Relaxed structures from a DFT study of the reaction In-O + HF → In-F + H-O of one molecule with one In-O bond in amorphous In2O3

They can include metastable forms, forms that only their symmetry keeps from distorting, and reference structures, such as a clean host or a free molecule. Many lattices were held, and may come from another functional. Learned potentials proposed many of the starting structures, and made any amorphous part.

A cell of the film after the reaction (1 F, 1 H, 42 In and 63 O atoms), relaxed in r2SCAN+rVV10:
107
Lattice="11.0326 0.1189 -0.1211 0.1202 11.4034 -0.1366 -0.1226 -0.1391 10.7845" pbc="T T T"
F 8.27 5.103 -0.086
O 10.566 11.417 -0.079
In 10.264 6.74 0.118
O 9.909 3.293 0.331
In 0.531 9.511 0.405
In 5.022 6.321 0.467
O 3.704 2.83 0.618
In 7.821 3.048 0.604
O 5.939 4.309 0.567
In 2.253 4.357 0.605
O 1.287 7.458 0.635
O 4.262 11.346 0.648
H 10.017 4.079 0.906
O 9.687 8.694 1.032
O 7.108 10.191 1.085
In 0.099 1.608 1.217
O 6.905 7.168 1.181
O 4.282 8.28 1.239
O 6.595 1.589 1.545
O 9.785 5.969 1.945
O 3.442 5.742 2.006
In 5.195 3 2.147
O 1.111 3.64 2.208
O 1.715 9.742 2.21
In 2.395 7.709 2.384
O 9.704 1.075 2.518
In 6.019 8.733 2.465
In 8.515 10.844 2.485
In 3.437 11.191 2.537
O 1.521 1.047 2.639
O 8.147 3.673 2.58
In 7.504 5.619 2.716
In 9.656 7.952 3.123
O 4.183 1.687 3.43
In 0.205 5.072 3.403
O 7.809 8.984 3.495
O 5.084 10.238 3.604
O 5.678 4.312 3.735
O 5.915 6.956 3.696
O 0.608 7.124 3.702
In 2.283 2.67 3.787
In 0.738 11.006 3.839
O 10.124 9.924 3.898
In 9.011 2.388 4.062
In 4.149 5.772 4.078
O 7.714 0.525 4.342
O 8.694 6.404 4.301
O 3.177 7.655 4.364
O 2.238 4.754 4.527
O 2.674 11.023 4.523
O 10.431 3.891 4.596
In 5.673 0.653 4.735
O 10.479 0.974 5.212
In 7.161 7.56 5.298
In 3.834 9.475 5.357
In 1.308 7.268 5.706
In 9.158 10.848 5.663
O 2.337 2.24 5.79
O 8.095 3.229 5.8
In 6.166 4.133 5.915
O 5.444 2.197 6.081
In 9.502 4.996 6.179
O 4.466 5.325 6.207
O 1.982 9.088 6.325
O 8.141 9.049 6.362
O 4.988 10.998 6.364
O 10.478 6.896 6.488
O 5.41 8.344 6.462
O 7.363 5.884 6.6
In 2.453 4.275 6.66
In 0.58 1.661 6.861
In 3.858 1.365 7.185
O 7.731 0.303 7.282
O 0.471 3.769 7.259
O 2.275 6.271 7.32
O 10.475 10.361 7.334
In 6.536 10.009 7.526
In 4.436 6.905 7.661
In 7.86 2.37 7.771
In 9.628 8.348 7.791
O 2.026 0.511 7.989
In 1.465 9.89 8.107
O 10.006 1.762 8.169
O 3.224 3.136 8.203
O 9.01 4.298 8.181
O 6.304 3.779 8.271
In 7.429 5.555 8.738
O 3.214 8.199 8.837
O 8.301 9.663 8.996
In 9.244 0.04 9.076
In 10.749 3.553 9.083
O 0.315 8.31 9.171
O 4.699 1.216 9.269
In 1.764 6.71 9.348
O 5.769 6.717 9.3
O 8.795 7.088 9.358
O 5.752 9.796 9.473
In 4.701 3.439 9.591
O 7.674 1.456 9.818
O 3.375 5.338 10.008
In 2.734 1.014 10.128
O 2.024 10.387 10.095
O 0.51 5.131 10.16
O 1.139 2.309 10.404
In 3.9 9.381 10.358
In 7.588 8.488 10.54
In 6.008 0.232 10.699

A cell of the film after the reaction (1 F, 1 H, 42 In and 63 O atoms), relaxed in r2SCAN+rVV10:
107
Lattice="11.0114 0.0667 -0.1634 0.0667 11.1429 -0.1316 -0.1634 -0.1316 11.095" pbc="T T T"
O 6.446 5.649 0.049
In 4.363 9.786 0.07
In 6.221 3.579 0.261
O 0.256 7.83 0.274
O 3.421 0.639 0.509
O 0.629 10.537 0.512
O 4.05 3.932 0.571
In 7.656 0.699 0.661
O 2.961 8.47 0.794
In 9.813 3.164 0.86
In 7.278 8.126 1.083
In 4.542 5.952 1.217
In 10.197 6.468 1.186
O 0.873 2.215 1.38
In 2.075 4.026 1.506
O 6.185 1.958 1.674
O 7.758 10.093 1.777
In 1.272 9.072 1.879
O 9.109 1.438 2.06
O 0.075 4.66 2.091
H 6.177 10.28 2.142
O 5.607 7.426 2.2
O 5.164 10.256 2.152
O 2.748 5.871 2.309
In 4.288 1.183 2.366
O 8.528 4.113 2.358
O 8.543 7.03 2.431
O 5.839 4.526 2.902
O 2.971 2.781 2.998
O 0.158 7.523 3.046
O 0.277 10.52 3.235
In 9.164 10.884 3.169
In 1.209 1.376 3.259
In 7.301 2.71 3.379
In 6.813 6.217 3.592
O 2.611 8.593 3.664
In 4.729 8.779 3.696
In 10.087 4.453 3.756
O 2.818 0.19 3.888
F 6.972 8.541 3.986
In 1.91 6.591 4.099
In 4.44 3.725 4.247
O 5.296 1.806 4.275
In 9.575 7.871 4.289
O 0.205 2.683 4.539
O 8.021 1.109 4.577
O 5.223 6.994 4.926
O 8.893 9.759 4.95
In 1.44 9.873 4.936
O 8.652 3.692 5.09
O 2.953 4.863 5.072
O 0.284 5.567 5.187
O 8.126 6.609 5.266
O 5.311 10.035 5.309
In 4 0.641 5.652
In 9.678 1.942 5.791
O 5.842 4.386 5.848
O 0.081 8.426 5.875
O 0.081 0.222 6.036
In 6.977 -0.024 6.066
In 1.422 3.775 6.101
O 2.501 7.287 6.166
In 6.556 7.937 6.298
O 2.762 2.18 6.4
In 4.139 5.945 6.464
O 2.644 10.47 6.555
In 8.116 4.963 6.662
In 9.961 10.012 6.871
O 8.691 0.673 7.221
In 0.636 6.778 7.171
O 5.444 1.056 7.264
O 7.353 9.506 7.33
O -0.025 2.736 7.406
In 1.385 1.004 7.594
In 5.773 3.123 7.554
O 9.974 5.623 7.675
O 4.877 7.657 7.661
In 3.115 8.795 7.709
O 7.831 3.311 7.918
O 1.688 4.885 7.919
O 7.243 6.469 7.988
O 4.606 4.841 8.166
O 9.861 8.468 8.269
O 1.547 7.869 8.738
O 0.325 10.972 8.807
In 8.786 1.736 9.019
In -0.012 4.156 9.141
In 8.962 6.749 9.175
O 3.626 10.121 9.187
O 2.389 1.962 9.3
In 5.558 6.457 9.345
In 7.115 9.585 9.369
In 4.314 0.883 9.472
O 5.144 2.747 9.553
In 3.2 4.076 9.562
O 8.688 10.955 9.905
O 10.482 2.462 10.019
In 10.396 9.538 9.984
O 3.725 6.179 10.309
O 5.946 11.01 10.399
O 9.58 5.256 10.507
In 1.855 6.946 10.549
O 5.779 8.307 10.494
O 1.42 4.753 10.643
O 8.449 8.244 10.558
In 1.197 0.904 10.762
O 7.866 2.482 10.81

A cell of the film after the reaction (1 F, 1 H, 42 In and 63 O atoms), relaxed in r2SCAN+rVV10:
107
Lattice="11.1558 -0.2414 0.0175 -0.2444 11.0347 -0.1918 0.016 -0.192 11.0832" pbc="T T T"
O 7.691 5.792 0.049
O 2.036 7.343 -0.026
O 10.415 3.546 0.161
In 4.313 0.869 0.321
O 0.376 1.046 0.471
In 6.484 9.788 0.624
O 2.492 10.347 0.601
O 4.971 8.129 0.744
O 2.076 4.695 0.923
In 8.767 7.383 0.95
In 9.672 10.616 0.933
O 2.751 2.156 0.982
In 6.693 4.23 1.024
O 5.46 2.47 1.144
In 0.765 6.368 1.326
O 8.187 9.335 1.838
O 4.998 10.704 1.816
H 6.017 2.058 1.856
In 9.838 3.08 2.057
O 5.197 5.142 2.138
In 1.728 0.775 2.244
In 3.648 3.731 2.155
O 10.449 7.315 2.254
In 3.658 8.97 2.33
O 9.248 1.159 2.369
O 8.072 4.068 2.694
O -0.147 10.579 2.712
O 1.998 7.659 2.843
O 10.918 4.696 2.862
O 7.844 6.898 2.901
F 6.85 1.734 3.056
O 0.578 2.314 3.345
O 2.802 10.705 3.431
In 0.381 8.785 3.563
O 3.923 2.274 3.664
In 5.993 6.288 3.677
O 2.845 4.7 3.847
In 5.21 0.66 3.893
In 9.669 6.048 3.901
O 4.499 7.775 3.881
In 7.921 8.854 3.94
In 10.158 0.828 4.222
In 7.29 3.323 4.529
In 0.954 4.049 4.454
O 6.201 10.185 4.474
In 2.68 6.668 4.674
O 9.801 8.014 4.779
O 5.79 4.754 5.081
O 8.769 10.406 5.074
O 0.631 6.091 5.186
In 4.169 3.428 5.431
O 8.671 5.027 5.433
O 6.904 7.52 5.358
O 1.259 9.211 5.418
In 2.385 0.206 5.525
O 5.992 1.877 5.532
O 8.831 2.151 5.483
O 0.312 0.594 5.789
In 5.264 8.837 5.768
In 7.526 0.513 6.335
O 2.799 2.063 6.337
O 0.298 3.506 6.437
O 2.907 5.122 6.381
O 3.685 7.631 6.402
In 10.228 9.402 6.368
O 3.796 10.41 6.431
In 9.415 3.668 6.913
In 7.975 6.386 6.911
In 1.024 5.396 7.318
In 2.212 8.906 7.279
In 4.544 5.962 7.404
O 6.408 9.814 7.357
In 0.031 1.429 7.642
O 4.724 3.837 7.598
O 9.187 8.003 7.749
O 9.265 -0.051 7.936
O 0.438 10.14 7.871
O 6.336 6.804 8.045
O 7.791 4.421 8.1
O 10.213 5.4 8.144
O 6.847 1.383 8.223
O 1.303 7.289 8.174
In 3.035 2.713 8.272
In 5.075 -0.019 8.406
O 9.937 2.544 8.668
In 7.94 9.369 8.774
In 6.159 3.27 8.961
O 2.86 9.919 8.982
O 1.472 1.54 9.161
O 1.925 4.261 9.161
In 10.724 7.372 9.219
O 4.099 6.907 9.273
In 8.509 1.33 9.541
O 4.428 1.703 9.471
In 9.236 4.496 9.898
In 1.011 10.569 9.911
O 5.204 10.223 10.147
In 6.075 6.601 10.159
O 5.168 4.633 10.388
In 3.13 5.446 10.427
O 7.498 8.136 10.411
In 3.482 8.583 10.427
O 7.68 2.984 10.505
O 10.539 9.052 10.512
O 8.326 -0.303 10.745
In 1.141 2.84 10.845
O 10.307 6.149 10.857

A cell of the film with the gas or its products, at a minimum along the reaction's path (1 F, 1 H, 42 In and 63 O atoms), relaxed in r2SCAN+rVV10:
107
Lattice="11.0114 0.0667 -0.1634 0.0667 11.1429 -0.1316 -0.1634 -0.1316 11.095" pbc="T T T"
O 6.388 5.807 0.12
In 4.275 9.766 0.143
O 0.198 7.778 0.243
In 6.172 3.688 0.391
O 3.445 0.72 0.527
O 4.063 4.109 0.581
O 0.794 10.436 0.563
In 7.515 0.741 0.672
In 9.828 3.073 0.92
O 2.97 8.23 0.862
In 7.142 7.872 0.964
In 4.342 6.233 1.14
In 10.174 6.398 1.19
H 8.58 9.705 1.261
O 0.893 2.169 1.462
In 2.123 3.984 1.538
O 7.701 9.984 1.596
O 6.151 1.977 1.735
In 1.186 8.951 1.948
O 9.047 1.335 2.029
O 0.107 4.593 2.078
F 9.887 9.125 2.061
O 5.005 10.183 2.075
O 5.62 7.424 2.326
O 8.614 4.037 2.401
O 8.446 6.924 2.434
In 4.367 1.035 2.452
O 2.89 5.706 2.518
O 5.952 4.391 2.944
O 3.061 2.702 2.999
O 0.243 7.214 3.077
In 9.284 10.891 3.205
In 1.346 1.37 3.349
In 7.353 2.678 3.417
O 0.405 10.64 3.371
In 6.78 6.114 3.638
In 4.619 8.892 3.625
O 2.525 8.56 3.699
In 10.185 4.405 3.78
O 2.935 0.137 4.012
In 9.595 7.832 4.121
In 4.476 3.684 4.239
In 1.957 6.515 4.179
O 5.378 1.775 4.401
O 8.137 1.114 4.614
O 0.259 2.632 4.615
O 8.658 9.611 4.801
O 5.299 7.147 4.889
In 1.438 9.846 5.036
O 8.712 3.729 5.13
O 3.037 4.794 5.177
O 8.072 6.734 5.236
O 0.36 5.463 5.28
O 5.478 9.962 5.272
In 4.027 0.618 5.746
O -0.016 8.383 5.821
In 9.716 1.967 5.879
O 5.912 4.473 5.853
In 6.961 0.11 6.078
O 0.006 0.114 6.185
In 1.466 3.751 6.206
O 2.515 7.279 6.191
In 6.558 8.06 6.316
In 4.232 5.994 6.425
O 2.721 2.107 6.459
In 8.102 5.022 6.649
O 2.677 10.438 6.614
In 9.735 9.91 6.771
In 0.625 6.758 7.138
O 8.671 0.707 7.27
O 5.451 1.092 7.297
O 7.405 9.594 7.353
O -0.001 2.725 7.487
In 5.795 3.163 7.607
O 4.887 7.706 7.639
In 1.369 0.962 7.684
O 9.963 5.651 7.676
In 3.111 8.789 7.803
O 7.85 3.344 7.927
O 1.665 4.904 8.005
O 7.248 6.529 7.981
O 4.618 4.862 8.14
O 9.826 8.55 8.314
O 1.457 7.915 8.704
O 0.343 -0.082 9.138
In 8.744 1.761 9.091
In -0.045 4.163 9.197
In 8.982 6.796 9.172
O 2.391 2.031 9.347
In 5.551 6.481 9.305
O 3.542 10.15 9.276
In 7.124 9.607 9.41
In 4.266 0.942 9.607
O 5.151 2.81 9.617
In 3.195 4.106 9.562
In 10.45 9.596 10.01
O 8.696 10.977 9.992
O 10.45 2.48 10.084
O 3.665 6.233 10.168
O 5.931 11.038 10.345
O 5.686 8.327 10.44
O 9.535 5.271 10.486
In 1.754 6.915 10.465
O 8.374 8.229 10.564
O 1.408 4.757 10.704
In 1.242 0.902 10.847
O 7.803 2.544 10.873

A cell of the film after the reaction (1 F, 1 H, 42 In and 63 O atoms), relaxed in r2SCAN+rVV10:
107
Lattice="11.0114 0.0667 -0.1634 0.0667 11.1429 -0.1316 -0.1634 -0.1316 11.095" pbc="T T T"
O 6.419 5.761 0.132
O 0.209 7.788 0.242
In 4.284 9.754 0.155
In 6.193 3.661 0.358
O 3.422 0.682 0.543
O 4.075 4.075 0.581
O 0.725 10.474 0.571
In 7.583 0.74 0.654
In 9.836 3.098 0.905
O 2.956 8.296 0.893
In 7.307 8.064 1.06
In 4.455 6.196 1.164
In 10.2 6.411 1.196
O 0.9 2.196 1.442
In 2.135 4.013 1.54
O 6.164 1.963 1.716
In 1.149 8.986 1.946
O 7.445 10.117 1.857
O 9.094 1.334 2.001
F 9.733 9.115 1.974
O 0.121 4.615 2.098
O 5.003 10.21 2.14
H 6.436 10.233 2.095
O 5.696 7.477 2.323
In 4.334 1.09 2.443
O 8.614 4.03 2.4
O 2.928 5.745 2.501
O 8.479 6.903 2.459
O 5.941 4.401 2.945
O 3.033 2.727 3.013
O 0.251 7.27 3.069
In 9.209 10.825 3.125
In 1.295 1.355 3.314
In 7.343 2.67 3.406
O 0.358 10.599 3.357
In 6.804 6.11 3.628
O 2.528 8.569 3.711
In 4.604 8.839 3.662
In 10.174 4.406 3.786
O 2.894 0.161 4.003
In 9.614 7.834 4.146
In 4.471 3.696 4.249
In 1.963 6.525 4.172
O 5.36 1.779 4.37
O 8.133 1.091 4.576
O 0.258 2.633 4.603
O 8.66 9.598 4.828
O 5.312 7.12 4.901
In 1.439 9.865 5.027
O 8.702 3.714 5.129
O 3.031 4.808 5.177
O 8.085 6.713 5.245
O 0.357 5.48 5.267
O 5.473 9.951 5.262
In 4.028 0.62 5.731
In 9.723 1.941 5.84
O 0.009 8.386 5.83
O 5.894 4.457 5.864
In 6.98 0.077 6.056
O 0.027 0.12 6.177
In 1.466 3.747 6.194
O 2.538 7.277 6.193
In 6.582 8.029 6.329
O 2.743 2.118 6.477
In 4.236 5.979 6.454
O 2.687 10.443 6.611
In 8.119 5.008 6.661
In 9.768 9.914 6.788
O 8.682 0.7 7.245
In 0.643 6.766 7.153
O 5.477 1.076 7.264
O 7.411 9.58 7.358
O -0.008 2.722 7.47
In 5.788 3.145 7.601
In 1.372 0.966 7.685
O 9.98 5.644 7.681
O 4.916 7.699 7.668
In 3.134 8.787 7.786
O 7.841 3.345 7.932
O 1.687 4.891 7.996
O 7.268 6.521 7.994
O 4.641 4.866 8.176
O 9.881 8.525 8.304
O 1.515 7.887 8.713
O 0.321 -0.096 9.123
In 8.766 1.771 9.058
In -0.02 4.17 9.191
In 9 6.8 9.178
O 3.601 10.129 9.268
O 2.387 2.022 9.362
In 5.59 6.484 9.353
In 7.073 9.617 9.394
In 4.256 0.929 9.634
O 5.153 2.777 9.604
In 3.207 4.113 9.574
O 8.665 10.99 9.947
In 10.383 9.596 10.041
O 10.462 2.488 10.069
O 3.702 6.248 10.224
O 5.922 11.028 10.411
O 9.551 5.278 10.496
In 1.796 6.943 10.506
O 5.736 8.322 10.529
O 8.401 8.289 10.529
O 1.423 4.776 10.704
In 1.21 0.903 10.834
O 7.828 2.542 10.851

A cell of the film with the gas or its products, at a minimum along the reaction's path (1 F, 1 H, 42 In and 63 O atoms), relaxed in r2SCAN+rVV10:
107
Lattice="11.1558 -0.2414 0.0175 -0.2444 11.0347 -0.1918 0.016 -0.192 11.0832" pbc="T T T"
O 7.791 5.614 0.001
O 1.981 7.45 0.025
O 10.568 3.697 0.12
In 3.612 5.767 0.065
In 4.452 0.981 0.428
O 0.262 1.229 0.407
O 2.494 10.591 0.419
In 6.423 9.633 0.619
In 9.605 10.656 0.831
In 6.628 3.982 0.871
In 8.738 7.31 0.927
O 2.81 2.243 1.041
O 4.799 8.178 1.033
O 2.14 4.823 1.27
In 0.734 6.403 1.449
O 5.47 2.392 1.77
O 4.998 5.219 1.834
O 8.149 9.307 1.78
In 9.828 3.058 1.892
O 4.996 10.705 1.854
In 1.597 0.785 2.063
O 9.014 1.209 2.319
O 10.441 7.452 2.261
In 3.7 3.58 2.385
O 7.974 3.918 2.477
In 3.584 9.047 2.457
O 10.836 10.423 2.594
O 10.751 4.759 2.848
O 7.864 6.84 2.835
O 1.955 7.635 2.897
O 0.496 2.444 3.085
O 2.361 10.533 3.26
In 5.911 6.377 3.369
In 0.427 8.98 3.514
In 5.513 0.955 3.586
O 4.442 7.771 3.896
In 7.963 8.915 3.892
O 3.685 2.006 4.021
O 2.937 4.624 4.014
In 9.742 6.242 3.975
In 10.145 0.94 4.094
In 0.899 4.113 4.28
In 7.465 3.468 4.399
O 6.2 10.309 4.447
In 2.717 6.69 4.69
O 9.809 8.175 4.788
O 5.859 4.842 4.857
O 8.818 10.521 4.942
O 0.627 6.204 5.05
O 6.817 7.603 5.129
O 6.169 2.038 5.212
In 2.565 0.471 5.324
O 8.704 5.018 5.343
O 8.872 2.206 5.413
O 1.165 9.378 5.415
O 0.443 0.84 5.538
In 4.169 3.514 5.571
In 5.2 8.857 5.714
In 7.539 0.465 6.199
O 0.296 3.688 6.249
In 10.361 9.718 6.318
O 3.797 10.526 6.318
O 3.547 7.734 6.369
O 2.792 5.128 6.476
In 7.209 6.008 6.461
O 2.724 2.155 6.652
In 9.425 3.668 6.896
In 0.853 5.643 7.093
In 2.136 9.101 7.182
In 0.636 1.825 7.396
O 6.245 9.65 7.391
O 4.864 3.849 7.517
O 8.885 10.582 7.631
O 5.783 6.612 7.722
F 10.674 8.075 7.733
O 0.646 10.745 7.728
In 3.787 6.19 7.903
H 9.248 6.963 7.923
O 8.301 7.204 7.922
O 6.927 1.256 8.036
O 7.758 4.422 8.024
O 10.311 5.256 8.199
O 1.759 7.203 8.223
In 5.045 -0.102 8.416
O 10.059 2.333 8.421
In 3.303 2.937 8.544
In 7.855 9.117 8.688
In 6.313 3.103 8.82
O 2.905 9.871 8.919
In 8.686 1.105 9.322
O 1.661 1.874 9.299
O 4.664 1.67 9.544
O 2.482 4.532 9.583
In 6.464 6.258 9.643
In 0.352 7.636 9.701
O 4.378 6.927 9.765
In 9.325 4.475 9.879
In 1.314 -0.16 10.001
O 5.186 10.213 10.222
O 5.402 4.424 10.284
O 7.842 2.776 10.375
O 7.376 7.987 10.428
O 8.08 10.587 10.427
In 3.531 8.698 10.519
O 10.776 9.19 10.466
In 1.346 3.126 10.944
O 10.355 6.192 10.9

A cell of the film after the reaction (1 F, 1 H, 42 In and 63 O atoms), relaxed in r2SCAN+rVV10:
107
Lattice="11.1558 -0.2414 0.0175 -0.2444 11.0347 -0.1918 0.016 -0.192 11.0832" pbc="T T T"
O 7.798 5.613 -0.017
O 1.985 7.457 0.019
O 10.579 3.701 0.118
In 3.632 5.779 0.065
In 4.458 0.987 0.433
O 0.268 1.238 0.414
O 2.498 10.6 0.425
In 6.427 9.634 0.622
In 9.609 10.659 0.835
In 6.633 3.988 0.861
In 8.738 7.308 0.92
O 2.815 2.249 1.044
O 4.8 8.179 1.044
O 2.151 4.833 1.262
In 0.74 6.408 1.443
O 5.476 2.399 1.771
O 5.003 5.223 1.826
O 8.153 9.311 1.782
In 9.838 3.055 1.888
O 5 10.707 1.858
In 1.602 0.79 2.068
O 9.018 1.212 2.321
O 10.441 7.452 2.255
In 3.707 3.587 2.386
O 7.983 3.922 2.464
In 3.588 9.051 2.468
O 10.842 10.425 2.597
O 10.757 4.761 2.841
O 7.862 6.84 2.826
O 1.956 7.639 2.899
O 0.5 2.446 3.089
O 2.367 10.538 3.268
In 5.909 6.383 3.362
In 0.424 8.978 3.516
In 5.51 0.951 3.592
O 4.442 7.77 3.906
In 7.964 8.914 3.891
O 3.688 2.012 4.022
O 2.938 4.631 4.012
In 9.736 6.239 3.965
In 10.148 0.938 4.095
In 0.9 4.118 4.279
In 7.466 3.461 4.381
O 6.198 10.302 4.456
In 2.713 6.696 4.697
O 5.858 4.836 4.839
O 9.808 8.171 4.785
O 8.821 10.518 4.941
O 0.622 6.207 5.044
O 6.823 7.598 5.128
O 6.178 2.036 5.208
In 2.567 0.475 5.329
O 8.7 5.013 5.331
O 8.874 2.202 5.404
O 1.161 9.371 5.42
O 0.443 0.836 5.542
In 4.162 3.521 5.567
In 5.207 8.846 5.729
In 7.541 0.464 6.194
O 0.29 3.692 6.247
In 10.364 9.714 6.319
O 3.803 10.53 6.325
In 7.187 5.984 6.445
O 3.541 7.738 6.376
O 2.781 5.132 6.478
O 2.713 2.159 6.649
In 9.417 3.662 6.885
In 0.836 5.651 7.086
In 2.145 9.116 7.185
In 0.632 1.828 7.396
O 6.25 9.628 7.409
O 4.865 3.831 7.505
O 8.886 10.581 7.627
O 5.754 6.587 7.698
O 0.649 10.748 7.734
F 10.617 8.096 7.769
In 3.759 6.193 7.92
O 6.925 1.246 8.034
O 7.748 4.406 8.003
H 9.196 6.858 7.985
O 8.263 7.156 7.962
O 10.288 5.264 8.186
O 1.735 7.217 8.212
In 5.058 -0.106 8.423
O 10.056 2.335 8.42
In 3.304 2.936 8.54
In 7.883 9.105 8.69
In 6.311 3.097 8.816
O 2.909 9.877 8.927
In 8.686 1.101 9.319
O 1.659 1.885 9.3
O 4.664 1.671 9.546
O 2.5 4.548 9.571
In 6.481 6.263 9.61
In 0.349 7.654 9.704
O 4.39 6.943 9.764
In 9.332 4.465 9.876
In 1.32 -0.15 10.007
O 5.189 10.219 10.232
O 5.41 4.432 10.273
O 7.846 2.774 10.368
O 7.376 7.989 10.433
O 8.088 10.584 10.425
In 3.535 8.706 10.529
O 10.781 9.203 10.479
In 1.359 3.137 10.946
O 10.36 6.193 10.892

A cell of the film after the gas was taken out (42 In and 63 O atoms), relaxed in r2SCAN+rVV10:
105
Lattice="11.1558 -0.2414 0.0175 -0.2444 11.0347 -0.1918 0.016 -0.192 11.0832" pbc="T T T"
O 2.072 7.424 0.034
O 10.381 3.621 0.182
O 7.643 5.668 0.178
In 4.371 0.921 0.391
O 0.259 1.134 0.423
O 2.472 10.464 0.403
In 6.449 9.72 0.576
O 4.931 8.083 0.695
In 9.556 10.659 0.87
O 2.728 2.183 1.015
O 2.056 4.737 0.999
In 8.736 7.328 1.032
In 6.578 3.995 1.067
In 0.739 6.423 1.351
O 5.397 2.303 1.722
O 8.115 9.303 1.819
O 4.943 10.588 1.829
In 9.753 3.087 2.047
In 1.6 0.747 2.112
In 3.619 3.642 2.241
O 5.148 5.101 2.176
O 10.493 7.445 2.279
In 3.596 8.879 2.256
O 8.986 1.189 2.371
O 10.813 10.408 2.625
O 7.918 3.893 2.718
O 10.808 4.76 2.863
O 1.991 7.538 2.888
O 7.92 6.856 2.984
O 0.44 2.419 3.161
O 2.341 10.373 3.206
In 5.492 0.96 3.514
In 0.499 8.974 3.512
In 6.007 6.323 3.635
O 4.523 7.806 3.828
O 3.595 1.888 3.946
In 7.974 8.906 3.934
O 2.874 4.548 3.953
In 9.855 6.219 4.026
In 10.115 0.9 4.15
In 0.876 4.073 4.387
O 6.251 10.394 4.404
In 7.38 3.611 4.688
In 2.724 6.637 4.691
O 9.839 8.151 4.804
O 8.805 10.493 5.02
O 6.056 2.081 5.192
O 5.719 4.92 5.185
O 0.665 6.112 5.181
In 2.536 0.405 5.263
O 6.895 7.637 5.345
O 1.169 9.342 5.434
O 8.84 2.247 5.51
In 4.13 3.406 5.504
O 8.765 5.114 5.496
O 0.429 0.782 5.589
In 5.215 8.983 5.612
In 7.54 0.525 6.268
O 3.792 10.53 6.275
O 0.375 3.627 6.404
O 2.961 5.197 6.419
O 3.702 7.714 6.358
In 10.24 9.58 6.391
O 2.74 2.097 6.616
In 8.002 6.492 6.876
In 9.51 3.675 6.997
In 2.204 9.043 7.16
In 4.634 6.049 7.344
O 6.262 9.783 7.326
In 1.099 5.497 7.366
In 0.533 1.657 7.469
O 4.823 3.876 7.588
O 9.229 8.012 7.745
O 0.481 10.497 7.795
O 9.069 -0.21 7.855
O 6.837 1.417 8.064
O 6.417 6.794 8.104
O 1.275 7.456 8.141
O 7.876 4.426 8.155
O 10.31 5.368 8.242
In 5.03 0.001 8.377
In 3.207 2.863 8.49
O 10.106 2.38 8.581
In 7.801 9.272 8.712
O 2.913 9.968 8.849
In 6.251 3.265 8.95
O 1.962 4.389 9.209
O 1.652 1.668 9.288
O 4.135 6.867 9.277
In 10.706 7.406 9.252
In 8.583 1.241 9.382
O 4.602 1.738 9.568
In 1.011 10.68 9.85
In 9.195 4.527 9.963
O 5.18 10.221 10.146
In 6.085 6.508 10.218
In 3.488 8.631 10.317
O 5.15 4.534 10.437
O 7.508 8.051 10.419
O 7.679 2.846 10.498
In 3.16 5.507 10.546
O 10.58 9.134 10.453
O 8.251 -0.334 10.676
In 1.105 2.919 10.889
O 10.266 6.202 10.903

A cell of the film with the gas or its products, at a minimum along the reaction's path (1 F, 1 H, 42 In and 63 O atoms), relaxed in r2SCAN+rVV10:
107
Lattice="11.0326 0.1189 -0.1211 0.1202 11.4034 -0.1366 -0.1226 -0.1391 10.7845" pbc="T T T"
O 10.906 0.206 -0.104
In 10.411 7.001 0.048
O 9.832 3.211 0.16
O 6.243 4.313 0.437
O 3.795 2.842 0.501
In 2.261 4.324 0.548
In 5.04 6.259 0.469
In 0.667 9.648 0.47
In 7.913 2.924 0.591
F 8.441 0.467 0.694
O 1.411 7.501 0.681
O 4.272 11.319 0.703
O 6.922 10.031 1.084
O 6.845 7.123 1.183
O 9.835 9.012 1.19
In 0.109 1.795 1.257
O 4.226 8.151 1.327
O 6.404 1.742 1.556
O 9.497 6.233 1.699
O 3.816 5.277 2.025
In 5.018 3.281 2.149
O 1.053 3.783 2.183
O 1.789 9.84 2.26
In 8.68 10.672 2.313
H 6.822 1.323 2.389
O 8.501 3.722 2.539
In 2.306 7.799 2.486
In 5.996 8.747 2.525
O 1.639 1.202 2.599
O 10.032 0.897 2.668
In 7.455 5.599 2.672
In 3.423 0.009 2.797
In 10.591 5.025 2.967
In 9.705 7.965 3.15
O 4.17 1.926 3.497
O 7.858 8.994 3.526
O 0.56 6.892 3.613
O 7.529 0.768 3.683
O 5.928 4.371 3.736
O 5.931 6.999 3.738
O 5.106 10.282 3.7
In 2.19 2.846 3.828
In 0.724 11.134 3.766
In 9.081 2.284 4.076
In 4.221 5.775 4.124
O 10.269 9.826 4.051
O 8.769 6.299 4.221
O 3.167 7.633 4.35
O 10.559 3.804 4.591
O 2.387 4.803 4.635
O 2.629 11.063 4.572
In 5.904 0.577 4.952
O 10.407 0.926 5.305
In 7.236 7.512 5.287
In 3.775 9.489 5.354
In 1.287 7.111 5.623
In 9.324 10.663 5.746
O 2.24 2.238 5.815
O 8.156 3.196 5.786
In 6.22 4.125 5.897
O 5.473 2.192 6.151
In 9.6 4.913 6.225
O 4.572 5.361 6.236
O 1.954 8.954 6.337
O 5.438 8.35 6.42
O 8.191 8.935 6.431
O 4.889 10.971 6.431
O 10.482 6.854 6.528
O 7.454 5.859 6.567
O 7.501 0.243 6.675
In 2.452 4.25 6.697
In 0.515 1.652 6.922
In 3.772 1.343 7.141
O 0.418 3.758 7.326
O 2.295 6.246 7.305
In 6.519 9.99 7.473
O 10.465 10.309 7.499
In 4.447 6.942 7.634
In 7.782 2.259 7.66
In 9.624 8.299 7.872
O 1.952 0.492 8.001
O 9.854 1.703 8.141
In 1.48 9.844 8.092
O 3.246 3.116 8.195
O 6.298 3.809 8.2
O 8.967 4.314 8.256
In 7.395 5.552 8.669
O 3.247 8.15 8.873
O 8.248 9.745 9.002
O 4.64 1.125 9.246
In 10.678 3.547 9.16
In 9.25 0.091 9.345
In 1.817 6.67 9.327
O 5.837 6.805 9.3
O 0.242 8.203 9.32
O 5.69 9.736 9.42
In 4.78 3.333 9.54
O 8.691 7.073 9.464
O 7.418 1.446 9.582
O 3.428 5.323 10.002
O 2.145 10.298 10.028
In 2.699 0.969 10.136
O 0.516 5.195 10.153
O 1.211 2.401 10.386
In 7.275 8.432 10.381
In 3.912 9.301 10.466
In 5.977 0.167 10.685
